Relaxed crystal structures

Zn2SnS4 (I-42m), relaxed in r2SCAN+rVV10:
{"group": "I-42m", "cell": {"a": 5.379, "c": 10.662}, "sites": [["Zn", "4d", 0, 0.5, 0.25], ["Sn", "2a", 0, 0, 0], ["S", "8i", 0.2349, 0.2349, 0.3763]]}

CuAlSnS4 (Imma), relaxed in r2SCAN+rVV10:
{"group": "Imma", "cell": {"a": 7.125, "b": 7.263, "c": 10.153}, "sites": [["Cu", "4e", 0, 0.25, 0.6334], ["Al", "4c", 0.25, 0.25, 0.25], ["Sn", "4a", 0, 0, 0], ["S", "8h", 0, 0.0207, 0.2496], ["S", "8i", 0.2488, 0.25, 0.4904]]}

CuInSnS4 (Imma), relaxed in r2SCAN+rVV10:
{"group": "Imma", "cell": {"a": 7.434, "b": 7.393, "c": 10.466}, "sites": [["Cu", "4e", 0, 0.25, 0.6167], ["In", "4a", 0, 0, 0], ["Sn", "4c", 0.25, 0.25, 0.25], ["S", "8h", 0, 0.0047, 0.2514], ["S", "8i", 0.245, 0.25, 0.0061]]}

Mg2SnS4 (Pnma), relaxed in r2SCAN+rVV10:
{"group": "Pnma", "cell": {"a": 12.942, "b": 7.502, "c": 6.225}, "sites": [["Mg", "4a", 0, 0, 0], ["Mg", "4c", 0.2307, 0.25, 0.4986], ["Sn", "4c", 0.41, 0.25, 0.9246], ["S", "4c", 0.0759, 0.25, 0.7515], ["S", "4c", 0.4079, 0.25, 0.3038], ["S", "8d", 0.1686, 0.5031, 0.2419]]}

Zn2SnS4 (I-4), relaxed in r2SCAN+rVV10:
{"group": "I-4", "cell": {"a": 5.339, "c": 10.765}, "sites": [["Zn", "2a", 0, 0, 0], ["Sn", "2b", 0, 0, 0.5], ["Zn", "2c", 0, 0.5, 0.25], ["S", "8g", 0.2543, 0.2338, 0.1336]]}

CuAlSnS4 (P4122), relaxed in r2SCAN+rVV10:
{"group": "P4_122", "cell": {"a": 7.188, "c": 10.16}, "sites": [["Al", "4a", 0, 0.2389, 0], ["Sn", "4b", 0.5, 0.2378, 0], ["Cu", "4c", 0.2513, 0.2513, 0.375], ["S", "8d", 0.9967, 0.2379, 0.2385], ["S", "8d", 0.517, 0.2386, 0.2519]]}
